Relaxed point defects in Bi4Sb2S9 (C2/c)

Each is one defect in a periodic cell, named by the atoms that it adds and removes. Nearby atoms may have rearranged, and its site needn't be the most stable one. Unless it was free, the lattice is the bulk crystal's, which may come from another functional.

Cl in place of one S atom (Bi24ClS53Sb12, charge +1), relaxed in r2SCAN+rVV10:
90
Lattice="11.3984 0 0.245 5.6992 11.5477 0.1225 0.2512 0 18.9568" pbc="T T T"
Bi 3.778 3.902 0.438
Bi 9.525 0.072 0.537
Bi 9.544 7.766 0.578
S 5.878 5.077 1.488
S 11.629 1.252 1.582
S 11.651 8.95 1.648
S 7.507 9.599 1.615
S 7.532 1.898 1.659
S 3.749 1.108 1.829
S 13.226 5.761 1.798
S 9.361 5.036 2.064
S 15.147 8.854 2.125
Sb 5.682 7.702 3.018
Sb 11.37 11.533 3.144
Sb 11.245 3.875 3.166
Bi 7.616 11.441 3.475
Bi 7.509 3.733 3.568
Bi 13.349 7.642 3.666
S 4.097 6.418 4.519
S 9.743 10.257 4.626
S 9.673 2.645 4.708
S 5.783 9.541 4.842
S 5.711 1.847 4.862
S 11.499 5.701 4.989
Cl 1.852 2.521 5.078
S 7.524 6.461 5.154
S 13.19 10.309 5.303
Bi 9.635 7.704 6.24
Bi 4.036 3.866 6.3
Bi 15.348 11.504 6.392
Sb 5.897 7.701 6.628
Sb 5.893 0.021 6.666
Sb 11.435 4.12 6.951
S 7.818 1.181 7.801
S 7.84 8.807 7.846
S 13.497 5.082 7.964
S 3.975 1.926 8.066
S 9.727 5.72 8.113
S 5.576 5.074 8.201
S 11.285 1.269 8.34
S 15.413 9.624 8.277
S 11.328 8.943 8.355
Bi 1.979 0.057 9.131
Bi 7.732 3.862 9.301
Bi 13.475 7.813 9.413
Bi 3.924 3.725 10.012
Bi 9.699 7.694 10.101
Bi 15.333 11.488 10.171
S 1.969 1.904 11.029
S 6.056 2.583 10.991
S 6.035 10.302 10.976
S 7.655 5.796 11.111
S 11.776 6.481 11.128
S 13.39 9.645 11.315
S 9.522 2.709 11.443
S 3.86 6.534 11.383
S 9.526 10.326 11.488
Sb 5.789 7.68 12.529
Sb 11.471 3.862 12.621
Sb 11.474 11.503 12.664
Bi 2.013 0.033 12.934
Bi 7.733 3.951 13.038
Bi 13.456 7.757 13.195
S 4.147 1.224 14.009
S 9.876 5.119 14.115
S 5.913 5.854 14.342
S 15.601 8.944 14.29
S 11.563 2.001 14.41
S 11.586 9.686 14.462
S 7.571 1.251 14.621
S 13.296 5.08 14.74
S 7.62 8.959 14.688
Bi 4.057 3.909 15.602
Bi 9.733 0.075 15.716
Bi 9.762 7.76 15.774
Sb 6.013 7.695 16.17
Sb 11.699 3.805 16.253
Sb 11.706 11.518 16.284
S 2.24 2.652 17.123
S 7.951 6.541 17.328
S 13.647 10.366 17.392
S 4.099 5.764 17.504
S 9.792 1.942 17.612
S 5.737 10.324 17.627
S 5.721 2.609 17.664
S 9.852 9.631 17.655
S 11.449 6.442 17.814
Bi 7.811 3.783 18.729
Bi 7.849 11.488 18.684
Bi 13.564 7.606 18.853

Cl in place of one S atom (Bi24ClS53Sb12, charge -1), loosely relaxed in r2SCAN+rVV10:
90
Lattice="11.3984 0 0.245 5.6992 11.5477 0.1225 0.2512 0 18.9568" pbc="T T T"
Bi 9.527 0.075 0.558
Bi 3.72 3.704 0.604
Bi 9.551 7.767 0.586
S 3.946 0.732 1.481
S 11.68 1.227 1.511
S 7.445 9.54 1.535
S 11.672 8.919 1.612
S 5.791 4.893 1.709
S 7.659 1.907 1.774
S 13.208 5.748 1.783
S 15.126 8.832 2.124
S 9.176 5.225 2.229
Sb 5.646 7.697 3.046
Sb 11.152 3.979 3.12
Sb 11.494 11.397 3.136
Bi 7.759 11.468 3.31
Cl 2.504 2.923 3.499
Bi 13.32 7.592 3.688
Bi 7.499 3.687 3.764
S 9.797 10.177 4.527
S 4.056 6.44 4.561
S 5.6 1.783 4.778
S 9.774 2.63 4.777
S 5.806 9.539 4.819
S 11.61 5.626 5.03
S 7.523 6.448 5.206
S 13.185 10.262 5.327
Bi 3.394 3.733 6.095
Bi 9.679 7.624 6.31
Bi 15.332 11.478 6.397
Sb 5.87 0.054 6.632
Sb 5.907 7.718 6.654
Sb 11.843 3.853 6.926
S 7.797 1.211 7.744
S 7.839 8.918 7.765
S 3.881 1.911 8.009
S 5.7 4.988 8.105
S 13.522 5.248 8.179
S 9.727 5.821 8.233
S 11.337 1.231 8.317
S 15.378 9.625 8.304
S 11.257 9.007 8.392
Bi 2.038 0.083 9.19
Bi 7.803 3.97 9.214
Bi 13.351 7.857 9.477
Bi 4.057 3.816 9.867
Bi 9.561 7.7 10.085
Bi 15.338 11.485 10.184
S 6.126 2.563 10.924
S 6.006 10.316 11.03
S 1.976 1.97 11.051
S 7.638 5.793 11.152
S 11.67 6.59 11.212
S 3.791 6.551 11.406
S 13.368 9.753 11.388
S 9.604 2.7 11.522
S 9.532 10.43 11.523
Sb 5.727 7.674 12.549
Sb 5.748 0.058 12.566
Sb 11.497 3.863 12.671
Bi 2.008 0.118 12.934
Bi 7.732 3.9 13.007
Bi 13.399 7.831 13.224
S 4.115 1.305 14.065
S 9.864 5.084 14.184
S 5.877 5.815 14.34
S 15.574 8.941 14.343
S 11.6 2.036 14.475
S 11.53 9.737 14.473
S 7.522 1.319 14.694
S 7.584 8.94 14.717
S 13.336 5.148 14.888
Bi 9.688 0.118 15.735
Bi 4.068 3.921 15.736
Bi 9.744 7.742 15.75
Sb 6.002 7.627 16.178
Sb 11.692 3.866 16.308
Sb 11.658 11.538 16.325
S 2.22 2.669 17.209
S 7.954 6.509 17.329
S 13.611 10.383 17.393
S 9.864 9.607 17.625
S 5.631 10.261 17.588
S 9.752 1.953 17.652
S 4.179 5.689 17.7
S 5.734 2.569 17.786
S 11.461 6.429 17.81
Bi 7.788 11.403 18.557
Bi 13.619 7.555 18.842
Bi 7.779 3.802 18.899

Cl in place of one S atom (Bi24ClS53Sb12, charge +1), relaxed in HSE06:
90
Lattice="11.3984 0 0.245 5.6992 11.5477 0.1225 0.2512 0 18.9568" pbc="T T T"
Bi 3.822 3.913 0.438
Bi 15.03 11.497 0.453
Bi 9.548 7.743 0.578
S 5.902 5.066 1.502
Cl 11.482 1.159 1.627
S 11.614 8.929 1.611
S 7.548 1.916 1.683
S 7.51 9.615 1.702
S 13.211 5.76 1.805
S 3.742 1.135 1.915
S 9.38 5.066 2.122
S 15.088 8.868 2.194
Sb 5.672 0.066 3.047
Sb 5.587 7.71 3.087
Sb 11.267 3.909 3.257
Bi 7.59 3.757 3.573
Bi 7.739 11.392 3.608
Bi 13.309 7.602 3.668
S 4.023 6.438 4.524
S 9.806 10.241 4.604
S 9.704 2.631 4.703
S 5.752 1.81 4.87
S 5.779 9.508 4.868
S 11.493 5.654 5.027
S 1.764 2.563 5.132
S 7.449 6.425 5.217
S 13.208 10.299 5.34
Bi 3.875 3.75 6.209
Bi 9.57 7.59 6.315
Bi 15.321 11.464 6.442
Sb 5.949 0.019 6.673
Sb 5.903 7.727 6.674
Sb 11.614 3.849 6.832
S 7.829 1.171 7.802
S 7.804 8.867 7.796
S 13.51 5.003 7.957
S 4.006 1.924 8.082
S 5.588 5.093 8.244
S 9.68 5.772 8.186
S 11.284 8.934 8.341
S 15.409 9.642 8.325
S 11.308 1.257 8.394
Bi 2.001 0.117 9.191
Bi 7.672 3.949 9.291
Bi 13.375 7.802 9.398
Bi 3.977 3.773 9.938
Bi 9.664 7.616 10.038
Bi 15.375 11.477 10.187
S 6.062 2.625 10.999
S 6.065 10.345 11.018
S 1.988 1.936 11.071
S 7.646 5.798 11.145
S 11.752 6.464 11.078
S 13.342 9.632 11.275
S 3.816 6.552 11.396
S 9.536 2.718 11.545
S 9.539 10.376 11.564
Sb 5.706 7.696 12.535
Sb 11.422 3.867 12.669
Sb 11.449 11.507 12.666
Bi 2.06 0.088 12.918
Bi 7.738 3.982 13.015
Bi 13.428 7.79 13.132
S 4.221 1.23 14.066
S 9.868 5.143 14.137
S 15.541 8.956 14.248
S 5.851 5.889 14.318
S 11.582 2.059 14.463
S 11.614 9.748 14.497
S 7.614 1.293 14.675
S 7.561 8.964 14.693
S 13.297 5.128 14.845
Bi 9.744 0.134 15.687
Bi 4.02 3.955 15.663
Bi 9.671 7.79 15.749
Sb 6.018 0.055 16.098
Sb 6.001 7.647 16.127
Sb 11.759 3.817 16.276
S 2.253 2.646 17.136
S 7.928 6.519 17.242
S 13.693 10.38 17.386
S 4.111 5.765 17.549
S 9.796 1.91 17.617
S 5.732 2.619 17.713
S 9.773 9.653 17.681
S 5.741 10.289 17.676
S 11.405 6.522 17.809
Bi 7.892 11.308 18.71
Bi 7.793 3.769 18.795
Bi 13.514 7.598 18.912

Cl in place of one S atom (Bi24ClS53Sb12, charge -1), relaxed in HSE06:
90
Lattice="11.3984 0 0.245 5.6992 11.5477 0.1225 0.2512 0 18.9568" pbc="T T T"
Bi 3.839 3.92 0.412
Bi 10.069 0.082 0.499
Bi 9.484 7.827 0.546
S 5.907 5.131 1.432
S 11.603 8.918 1.599
S 7.431 9.713 1.649
S 7.672 1.956 1.761
S 13.209 5.739 1.838
S 3.682 1.173 1.896
S 15.138 8.852 2.141
S 9.306 5.162 2.25
Sb 5.685 0.088 2.92
Sb 5.628 7.769 3.068
Cl 10.806 0.706 3.226
Bi 7.416 3.869 3.531
Sb 11.071 3.89 3.455
Bi 13.367 7.61 3.65
Bi 7.797 11.328 3.66
S 4.072 6.454 4.516
S 9.966 10.111 4.497
S 5.649 1.798 4.795
S 5.778 9.51 4.898
S 9.453 3.043 5.122
S 11.582 5.71 5.097
S 13.28 10.452 5.14
S 1.748 2.595 5.183
S 7.444 6.449 5.255
Bi 9.656 0.129 6.124
Bi 3.894 3.741 6.193
Bi 9.57 7.598 6.302
Sb 5.973 0.009 6.543
Sb 5.882 7.76 6.687
Sb 11.681 3.928 6.937
S 7.817 1.226 7.69
S 7.812 8.894 7.794
S 4.026 1.898 8.04
S 13.628 5.062 8.004
S 15.322 9.719 8.132
S 5.636 5.053 8.25
S 9.688 5.792 8.197
S 11.33 1.264 8.32
S 11.294 8.954 8.344
Bi 1.991 0.072 9.154
Bi 7.737 3.919 9.26
Bi 13.417 7.871 9.381
Bi 4.029 3.727 9.912
Bi 9.695 7.63 10.05
Bi 15.356 11.466 10.049
S 6.122 2.562 10.946
S 6.016 10.285 10.881
S 1.957 1.899 11.023
S 7.695 5.749 11.134
S 11.798 6.49 11.051
S 13.379 9.668 11.271
S 3.832 6.53 11.351
S 9.569 2.649 11.507
S 9.507 10.379 11.502
Sb 5.748 7.625 12.502
Sb 11.452 3.799 12.636
Sb 11.388 11.539 12.683
Bi 2.001 0.052 12.871
Bi 7.767 3.906 12.99
Bi 13.477 7.796 13.105
S 4.084 1.233 13.981
S 9.891 5.086 14.083
S 15.613 8.939 14.204
S 5.872 5.811 14.267
S 11.579 2.026 14.429
S 11.549 9.709 14.426
S 7.674 8.837 14.601
S 7.492 1.274 14.701
S 13.319 5.116 14.791
Bi 4.011 3.954 15.639
Bi 9.61 0.1 15.754
Bi 9.781 7.716 15.802
Sb 6.081 7.651 16.073
Sb 11.705 3.819 16.22
Sb 11.667 11.432 16.28
S 2.203 2.698 17.147
S 7.947 6.497 17.253
S 5.85 10.217 17.432
S 13.584 10.375 17.377
S 4.118 5.76 17.512
S 9.869 1.931 17.608
S 9.82 9.585 17.599
S 5.755 2.584 17.744
S 11.372 6.36 17.919
Bi 1.914 0.055 18.606
Bi 7.829 3.71 18.804
Bi 13.455 7.56 18.913

Sn in place of one Bi atom (Bi23S54Sb12Sn, charge +1), loosely relaxed in r2SCAN+rVV10:
90
Lattice="11.3984 0 0.245 5.6992 11.5477 0.1225 0.2512 0 18.9568" pbc="T T T"
Bi 3.834 3.863 0.517
Bi 9.52 0.042 0.562
Bi 9.43 7.72 0.593
S 11.656 1.163 1.635
S 5.938 5.055 1.564
S 11.572 8.844 1.606
S 7.53 9.549 1.614
S 7.552 1.881 1.693
S 13.193 5.682 1.784
S 3.741 1.092 1.899
S 9.407 4.967 2.061
S 15.075 8.777 2.066
Sb 5.612 7.647 3.015
Sb 11.321 3.797 3.201
Sb 11.378 11.511 3.156
Bi 7.593 3.736 3.602
Bi 7.611 11.394 3.56
Bi 13.279 7.565 3.664
S 4.032 6.384 4.507
S 9.738 2.539 4.714
S 9.775 10.223 4.654
S 5.712 9.526 4.822
S 5.788 1.767 4.859
S 11.463 5.654 4.983
S 1.746 2.493 5.099
S 7.501 6.471 5.138
S 13.211 10.207 5.379
Bi 3.911 3.696 6.094
Bi 9.645 7.652 6.282
Bi 15.336 11.421 6.479
Sb 5.904 7.696 6.646
Sb 11.605 3.867 6.824
Sb 11.57 11.47 6.812
S 7.81 8.866 7.809
S 7.792 1.095 7.885
S 13.57 5.036 7.9
S 4.002 1.905 8.062
S 5.705 5.041 8.059
S 9.727 5.772 8.188
S 11.291 8.958 8.339
S 11.223 1.292 8.39
S 15.518 9.621 8.478
Bi 1.976 0.158 9.107
Bi 7.777 3.916 9.24
Bi 13.442 7.825 9.396
Bi 4.035 3.904 9.849
Bi 9.516 0.048 10.127
Bi 9.641 7.598 10.071
S 1.948 2.157 10.841
S 6.067 2.622 10.958
S 7.634 5.806 11.114
S 11.752 6.433 11.124
S 3.855 6.649 11.329
S 13.237 9.683 11.281
S 6.028 10.657 11.307
S 9.54 2.759 11.47
S 9.269 10.427 11.663
Sb 5.789 7.797 12.571
Sn 1.956 0.509 12.667
Sb 11.453 3.891 12.662
Sb 11.26 11.525 12.722
Bi 7.665 3.927 12.995
Bi 13.42 7.8 13.145
S 3.873 1.176 14.096
S 9.847 5.011 14.201
S 11.678 1.805 14.312
S 5.859 5.905 14.304
S 15.532 9.004 14.274
S 11.545 9.705 14.479
S 7.559 1.259 14.673
S 7.508 9.05 14.686
S 13.345 5.113 14.812
Bi 9.78 0.094 15.736
Bi 4.088 3.918 15.701
Bi 9.643 7.788 15.695
Sb 5.968 7.705 16.172
Sb 11.763 3.988 16.374
Sb 11.772 11.481 16.353
S 2.249 2.756 17.262
S 7.892 6.521 17.275
S 13.683 10.324 17.409
S 4.178 5.751 17.6
S 5.746 10.325 17.646
S 9.841 1.94 17.67
S 5.749 2.567 17.729
S 11.421 6.32 17.716
S 9.854 9.546 17.651
Bi 7.869 11.463 18.718
Bi 7.862 3.748 18.767
Bi 13.53 7.522 18.867

Sn in place of one Bi atom (Bi47S108Sb24Sn, charge -1), relaxed in r2SCAN+rVV10:
180
Lattice="0 -15.3969 0 -17.0976 -3.8492 -0.3675 -0.2512 0 -18.9568" pbc="T T T"
Bi -13.543 -15.329 -18.882
Bi -13.536 -7.636 -18.871
Bi -7.844 -3.794 -18.761
Bi -7.84 -11.486 -18.748
Bi -2.136 -15.338 -18.641
Bi -2.147 -7.631 -18.611
S -17.131 -18.019 -17.93
S -17.136 -10.319 -17.905
S -11.431 -14.168 -17.809
S -15.522 -13.505 -17.767
S -11.428 -6.466 -17.799
S -15.524 -5.796 -17.785
S -9.826 -17.35 -17.663
S -5.735 -10.321 -17.677
S -9.813 -9.646 -17.653
S -5.745 -2.621 -17.676
S -4.122 -13.503 -17.537
S -4.124 -5.787 -17.523
S -13.639 -18.091 -17.412
S -13.642 -10.387 -17.401
S -7.94 -14.246 -17.301
S -7.936 -6.54 -17.285
S -2.232 -10.403 -17.172
S -2.239 -2.69 -17.165
Sb -11.708 -11.551 -16.274
Sb -11.712 -3.854 -16.274
Sb -6.01 -15.41 -16.16
Sb -6.007 -7.698 -16.153
Sb -0.302 -11.559 -16.024
Sb -0.311 -3.856 -16.022
Bi -15.452 -11.649 -15.867
Bi -15.454 -3.945 -15.88
Bi -9.755 -15.492 -15.766
Bi -9.752 -7.795 -15.754
Bi -4.046 -11.649 -15.636
Bi -4.055 -3.934 -15.628
S -13.296 -12.832 -14.782
S -13.305 -5.132 -14.788
S -7.61 -16.685 -14.674
S -7.599 -8.981 -14.664
S -17.284 -13.577 -14.576
S -17.282 -5.87 -14.578
S -11.581 -17.421 -14.457
S -1.903 -12.835 -14.538
S -11.574 -9.726 -14.462
S -1.911 -5.127 -14.534
S -5.897 -13.573 -14.35
S -15.571 -8.983 -14.25
S -5.883 -5.875 -14.332
S -15.561 -16.683 -14.247
S -9.857 -12.832 -14.141
S -9.866 -5.134 -14.131
S -4.157 -8.985 -14.01
S -4.164 -1.27 -14.028
Bi -13.416 -7.8 -13.159
Bi -13.405 -15.488 -13.146
Bi -7.718 -11.644 -13.037
Bi -7.721 -3.941 -13.039
Bi -2.015 -15.473 -12.912
Bi -2.014 -7.792 -12.91
Sb -17.157 -15.418 -12.754
Sb -17.158 -7.695 -12.753
Sb -11.458 -11.567 -12.64
Sb -11.464 -3.858 -12.64
Sb -5.76 -15.404 -12.534
Sb -5.754 -7.715 -12.52
S -15.233 -14.249 -11.616
S -15.223 -6.537 -11.629
S -9.532 -10.401 -11.498
S -9.535 -2.701 -11.499
S -3.846 -14.227 -11.406
S -3.833 -6.547 -11.378
S -13.338 -17.347 -11.255
S -13.333 -9.644 -11.26
S -11.744 -14.149 -11.128
S -7.641 -13.501 -11.141
S -11.724 -6.473 -11.129
S -7.643 -5.8 -11.14
S -6.023 -10.326 -10.994
S -1.944 -9.645 -11.008
S -6.039 -2.623 -10.996
S -1.98 -1.951 -11.037
S -0.347 -14.172 -10.863
S -0.336 -6.465 -10.871
Bi -15.317 -11.466 -10.17
Bi -9.653 -15.322 -10.065
Bi -15.327 -3.775 -10.08
Bi -9.621 -7.639 -10.049
Bi -3.92 -11.488 -9.916
Bi -3.932 -3.786 -9.928
Bi -13.46 -15.491 -9.375
Bi -13.41 -7.736 -9.388
Bi -7.71 -11.627 -9.269
Bi -7.716 -3.927 -9.262
Bi -2.019 -15.482 -9.149
Bi -2.01 -7.766 -9.136
S -17.044 -5.102 -8.469
S -16.996 -12.773 -8.448
S -15.366 -17.28 -8.253
S -11.314 -16.622 -8.327
S -15.387 -9.589 -8.301
S -11.312 -8.919 -8.317
S -9.697 -13.454 -8.182
S -5.603 -12.777 -8.191
S -9.691 -5.76 -8.189
S -5.61 -5.095 -8.2
S -3.989 -9.604 -8.054
S -4.01 -1.916 -8.054
S -13.516 -12.709 -7.935
S -13.569 -5.03 -7.946
S -7.81 -16.554 -7.821
S -7.811 -8.874 -7.813
S -2.099 -12.721 -7.667
S -2.097 -4.994 -7.696
Sb -11.59 -11.55 -6.796
Sb -11.67 -3.853 -6.84
Sb -5.886 -15.394 -6.675
Sb -5.892 -7.701 -6.675
Sb -0.164 -11.558 -6.539
Sb -0.176 -3.824 -6.536
Bi -15.333 -11.455 -6.404
Bi -9.629 -15.323 -6.287
Bi -9.629 -7.606 -6.284
Sn -15.36 -3.773 -6.322
Bi -3.922 -3.769 -6.157
Bi -3.901 -11.451 -6.142
S -13.163 -17.97 -5.287
S -13.182 -10.275 -5.301
S -7.484 -14.128 -5.182
S -7.481 -6.421 -5.187
S -17.133 -17.169 -5.056
S -1.777 -10.23 -5.065
S -11.459 -13.384 -4.982
S -11.488 -5.69 -5.007
S -1.785 -2.582 -5.044
S -5.764 -9.531 -4.855
S -5.752 -1.829 -4.864
S -15.447 -14.094 -4.766
S -9.744 -10.271 -4.652
S -15.438 -6.474 -4.747
S -0.077 -5.697 -4.732
S -9.719 -2.59 -4.676
S -4.021 -14.122 -4.541
S -4.042 -6.427 -4.53
Bi -13.31 -15.323 -3.698
Bi -13.29 -7.628 -3.684
Bi -7.597 -11.46 -3.567
Bi -7.595 -3.768 -3.568
Bi -1.852 -15.294 -3.468
Bi -1.899 -7.615 -3.429
Sb -17.061 -15.359 -3.271
Sb -17.018 -7.736 -3.266
Sb -11.336 -11.557 -3.162
Sb -11.348 -3.836 -3.214
Sb -5.606 -15.405 -3.046
Sb -5.634 -7.701 -3.038
S -15.118 -16.538 -2.137
S -15.09 -8.896 -2.122
S -9.405 -12.713 -2.025
S -9.404 -5.013 -2.044
S -3.716 -8.869 -1.892
S -3.669 -1.17 -1.93
S -13.227 -13.452 -1.79
S -13.221 -5.765 -1.785
S -11.612 -16.63 -1.655
S -7.524 -9.607 -1.663
S -7.514 -1.91 -1.666
S -11.599 -8.952 -1.618
S -1.823 -13.451 -1.549
S -5.908 -12.782 -1.521
S -1.844 -5.758 -1.52
S -5.898 -5.092 -1.508
S -0.208 -8.898 -1.376
S -0.2 -1.227 -1.406
Bi -15.19 -11.609 -0.675
Bi -15.191 -3.917 -0.702
Bi -9.503 -15.474 -0.576
Bi -9.501 -7.764 -0.573
Bi -3.804 -11.62 -0.448
Bi -3.803 -3.916 -0.444

Sn in place of one Bi atom (Bi47S108Sb24Sn, atomic moments summing to 0.7 μB), relaxed in r2SCAN+rVV10:
180
Lattice="0 -15.3969 0 -17.0976 -3.8492 -0.3675 -0.2512 0 -18.9568" pbc="T T T"
Bi -13.55 -15.323 -18.866
Bi -13.563 -7.626 -18.876
Bi -7.855 -3.773 -18.753
Bi -7.852 -11.469 -18.75
Bi -2.158 -15.317 -18.63
Bi -2.157 -7.629 -18.631
S -17.152 -18.006 -17.921
S -17.147 -10.313 -17.935
S -11.443 -14.158 -17.799
S -15.539 -13.491 -17.784
S -11.454 -6.463 -17.809
S -15.541 -5.79 -17.778
S -9.837 -17.338 -17.657
S -5.745 -10.306 -17.682
S -9.848 -9.642 -17.668
S -5.745 -2.61 -17.693
S -4.14 -13.486 -17.535
S -4.139 -5.791 -17.541
S -13.652 -18.079 -17.412
S -13.653 -10.383 -17.424
S -7.947 -14.231 -17.296
S -7.952 -6.535 -17.302
S -2.247 -10.384 -17.17
S -2.252 -2.683 -17.176
Sb -11.729 -11.542 -16.276
Sb -11.728 -3.85 -16.276
Sb -6.023 -15.396 -16.157
Sb -6.028 -7.695 -16.158
Sb -0.326 -11.548 -16.025
Sb -0.33 -3.844 -16.028
Bi -15.465 -11.636 -15.886
Bi -15.467 -3.937 -15.879
Bi -9.758 -15.487 -15.758
Bi -9.767 -7.789 -15.767
Bi -4.061 -11.633 -15.636
Bi -4.065 -3.934 -15.642
S -13.321 -12.823 -14.785
S -13.321 -5.126 -14.785
S -7.612 -16.681 -14.667
S -7.621 -8.977 -14.67
S -11.598 -17.412 -14.462
S -1.92 -12.824 -14.533
S -11.608 -9.707 -14.459
S -1.925 -5.123 -14.541
S -5.906 -13.563 -14.344
S -5.902 -5.862 -14.342
S -15.579 -16.676 -14.246
S -0.2 -9.709 -14.215
S -15.582 -8.971 -14.248
S -0.206 -2.012 -14.213
S -9.875 -12.816 -14.141
S -9.881 -5.129 -14.131
S -4.174 -8.973 -14.009
S -4.163 -1.273 -13.998
Bi -13.433 -15.485 -13.155
Bi -13.44 -7.776 -13.147
Bi -7.736 -11.629 -13.035
Bi -7.737 -3.935 -13.034
Bi -2.025 -15.478 -12.889
Bi -2.034 -7.777 -12.909
Sb -17.168 -15.389 -12.762
Sb -17.17 -7.69 -12.761
Sb -11.469 -11.546 -12.646
Sb -11.475 -3.848 -12.645
Sb -5.777 -15.397 -12.529
Sb -5.773 -7.697 -12.527
S -15.243 -14.227 -11.621
S -15.256 -6.527 -11.611
S -9.548 -10.379 -11.498
S -9.551 -2.687 -11.499
S -3.858 -14.225 -11.382
S -3.853 -6.534 -11.376
S -13.365 -17.343 -11.252
S -13.356 -9.64 -11.256
S -11.732 -14.163 -11.135
S -7.655 -13.489 -11.137
S -11.76 -6.447 -11.104
S -7.659 -5.793 -11.136
S -6.053 -10.303 -10.993
S -1.953 -9.631 -11.007
S -6.056 -2.609 -10.994
S -1.923 -1.923 -10.965
S -0.352 -6.454 -10.866
S -0.368 -14.127 -10.835
Bi -15.34 -11.467 -10.167
Bi -15.358 -3.745 -10.13
Bi -9.636 -15.323 -10.046
Bi -9.648 -7.613 -10.043
Bi -3.943 -11.458 -9.931
Bi -3.937 -3.765 -9.929
Bi -13.415 -15.449 -9.389
Bi -13.437 -7.763 -9.382
Bi -7.726 -11.614 -9.265
Bi -7.733 -3.916 -9.266
Bi -2.077 -15.411 -9.123
Bi -2.032 -7.752 -9.137
S -17.023 -12.77 -8.435
S -15.372 -17.264 -8.285
S -11.319 -16.622 -8.318
S -15.417 -9.591 -8.297
S -11.324 -8.923 -8.318
S -17.057 -4.946 -8.319
S -9.713 -13.441 -8.181
S -5.614 -12.771 -8.2
S -9.729 -5.738 -8.17
S -5.62 -5.08 -8.21
S -4.01 -9.59 -8.051
S -4.029 -1.892 -8.055
S -13.527 -12.693 -7.934
S -13.631 -5.038 -7.867
S -7.826 -16.55 -7.815
S -7.825 -8.849 -7.822
S -2.116 -12.687 -7.7
S -2.119 -4.978 -7.7
Sb -11.601 -11.532 -6.793
Sb -11.691 -3.875 -6.78
Sb -5.905 -15.383 -6.672
Sb -5.903 -7.685 -6.678
Sb -0.181 -11.541 -6.559
Sb -0.196 -3.799 -6.538
Bi -15.336 -11.44 -6.397
Sn -15.343 -3.665 -6.443
Bi -9.64 -15.301 -6.283
Bi -9.635 -7.605 -6.281
Bi -3.935 -11.451 -6.153
Bi -3.946 -3.761 -6.164
S -13.294 -18.028 -5.265
S -13.191 -10.253 -5.301
S -7.496 -14.107 -5.182
S -7.492 -6.409 -5.183
S -17.121 -17.266 -5.126
S -1.817 -2.561 -5.055
S -11.471 -13.367 -4.978
S -1.78 -10.288 -5.048
S -11.473 -5.685 -4.964
S -5.774 -9.52 -4.862
S -5.776 -1.82 -4.858
S -15.434 -14.125 -4.789
S -15.496 -6.343 -4.781
S -9.753 -10.258 -4.654
S -0.066 -5.642 -4.739
S -9.779 -2.569 -4.67
S -4.042 -14.113 -4.541
S -4.048 -6.414 -4.542
Bi -13.291 -15.31 -3.684
Bi -13.358 -7.578 -3.696
Bi -7.607 -11.448 -3.559
Bi -7.622 -3.739 -3.57
Bi -1.89 -15.306 -3.451
Bi -1.9 -7.595 -3.448
Sb -17.023 -15.405 -3.298
Sb -17.062 -7.661 -3.285
Sb -11.345 -11.536 -3.161
Sb -11.35 -3.846 -3.152
Sb -5.637 -15.387 -3.045
Sb -5.64 -7.688 -3.046
S -15.103 -16.554 -2.139
S -15.146 -8.835 -2.137
S -9.418 -12.699 -2.019
S -9.42 -5.003 -2.023
S -3.71 -8.857 -1.917
S -3.71 -1.155 -1.909
S -13.23 -13.453 -1.789
S -13.246 -5.74 -1.783
S -7.532 -9.591 -1.663
S -11.636 -8.905 -1.665
S -7.539 -1.891 -1.667
S -11.616 -16.625 -1.631
S -1.831 -13.441 -1.548
S -5.921 -12.77 -1.516
S -1.833 -5.753 -1.544
S -5.927 -5.065 -1.53
S -0.225 -8.94 -1.404
S -0.224 -1.218 -1.389
Bi -15.219 -11.617 -0.7
Bi -15.215 -3.904 -0.688
Bi -9.51 -15.455 -0.568
Bi -9.527 -7.761 -0.58
Bi -3.816 -3.913 -0.456
Bi -3.813 -11.609 -0.449
